Relaxed point defects in ZrB2 (P6/mmm)

Each is one defect in a periodic cell, named by the atoms that it adds and removes. Nearby atoms may have rearranged, and its site needn't be the most stable one. Unless it was free, the lattice is the bulk crystal's, which may come from another functional.

One interstitial H atom (B12HZr6), relaxed in r2SCAN with the lattice free:
19
Lattice="-4.7716 -2.7549 0 4.7716 -2.7549 0 0 0 7.1276" pbc="T T T"
Zr -1.558 -2.785 0.001
Zr 1.59 -2.726 0.001
Zr -0.035 -0.03 0.001
H -3.182 -1.847 0.472
B -0.021 -3.672 1.824
B -3.182 -1.847 1.828
B -0.001 -1.847 1.799
B 3.18 -1.847 1.799
B 1.59 -0.952 1.824
B -1.571 -0.917 1.824
Zr -1.585 -2.769 3.573
Zr 1.59 -2.757 3.573
Zr -0.008 -0.014 3.573
B -3.182 -1.847 5.311
B -0.001 -1.847 5.348
B 3.18 -1.847 5.348
B 0.005 -3.687 5.352
B -1.598 -0.932 5.352
B 1.59 -0.922 5.352

One interstitial Li atom (B54LiZr27), relaxed in r2SCAN with the lattice free:
82
Lattice="4.7707 8.2631 0 4.7707 -8.2631 0 0 0 -10.6787" pbc="T T T"
B 1.591 0.915 -9.063
B 4.788 -6.44 -8.896
B 4.768 -4.591 -8.922
B 3.18 -3.676 -8.915
B 6.362 -3.657 -8.945
B 3.182 -1.844 -8.922
B 6.362 -1.839 -8.936
B 1.591 -0.902 -8.896
B 4.788 -0.931 -8.945
B 7.936 -0.931 -8.945
B 4.776 0.916 -8.922
B 7.948 0.916 -8.922
B 3.165 1.824 -8.896
B 6.362 1.834 -8.915
B 3.185 3.672 -8.922
B 6.362 3.669 -8.916
B 4.773 4.587 -8.915
B 4.771 6.419 -8.922
Zr 3.181 -5.512 -7.13
Zr 6.362 -5.28 -7.13
Zr 1.591 -2.758 -7.13
Zr 4.777 -2.754 -7.13
Zr 7.946 -2.754 -7.13
Zr 3.382 -0.119 -7.13
Zr 9.341 -0.119 -7.13
Zr 6.362 -0.01 -7.13
Li 1.591 0.915 -7.13
Zr 4.772 2.751 -7.13
B 4.788 -6.44 -5.365
B 1.591 -0.902 -5.365
B 3.165 1.824 -5.365
B 4.768 -4.591 -5.339
B 3.18 -3.676 -5.346
B 6.362 -3.657 -5.316
B 3.182 -1.844 -5.339
B 6.362 -1.839 -5.324
B 4.788 -0.931 -5.316
B 7.936 -0.931 -5.316
B 4.776 0.916 -5.339
B 7.948 0.916 -5.339
B 6.362 1.834 -5.346
B 3.185 3.672 -5.339
B 6.362 3.669 -5.345
B 4.773 4.587 -5.346
B 4.771 6.419 -5.339
B 1.591 0.915 -5.198
Zr 4.771 -2.758 -3.559
Zr 3.185 -0.005 -3.559
Zr 6.362 -0.003 -3.559
Zr 1.591 2.755 -3.559
Zr 4.773 2.752 -3.569
Zr 7.95 2.752 -3.569
Zr 3.182 5.505 -3.559
Zr 6.362 5.504 -3.569
Zr 4.768 8.258 -3.559
B 4.771 -6.43 -1.791
B 4.769 -4.593 -1.791
B 3.179 -3.677 -1.791
B 6.362 -3.674 -1.791
B 3.181 -1.842 -1.791
B 6.362 -1.839 -1.791
B 1.591 -0.922 -1.791
B 4.773 -0.922 -1.791
B 7.95 -0.922 -1.791
B 1.591 0.915 -1.791
B 4.774 0.917 -1.791
B 7.95 0.917 -1.791
B 3.182 1.833 -1.791
B 6.362 1.836 -1.791
B 3.184 3.67 -1.791
B 6.362 3.669 -1.791
B 4.774 4.586 -1.791
B 4.772 6.421 -1.791
Zr 4.771 -2.758 -0.024
Zr 3.185 -0.005 -0.023
Zr 6.362 -0.003 -0.024
Zr 1.591 2.755 -0.023
Zr 4.773 2.752 -0.013
Zr 7.95 2.752 -0.013
Zr 3.182 5.505 -0.024
Zr 6.362 5.504 -0.013
Zr 4.768 8.258 -0.023
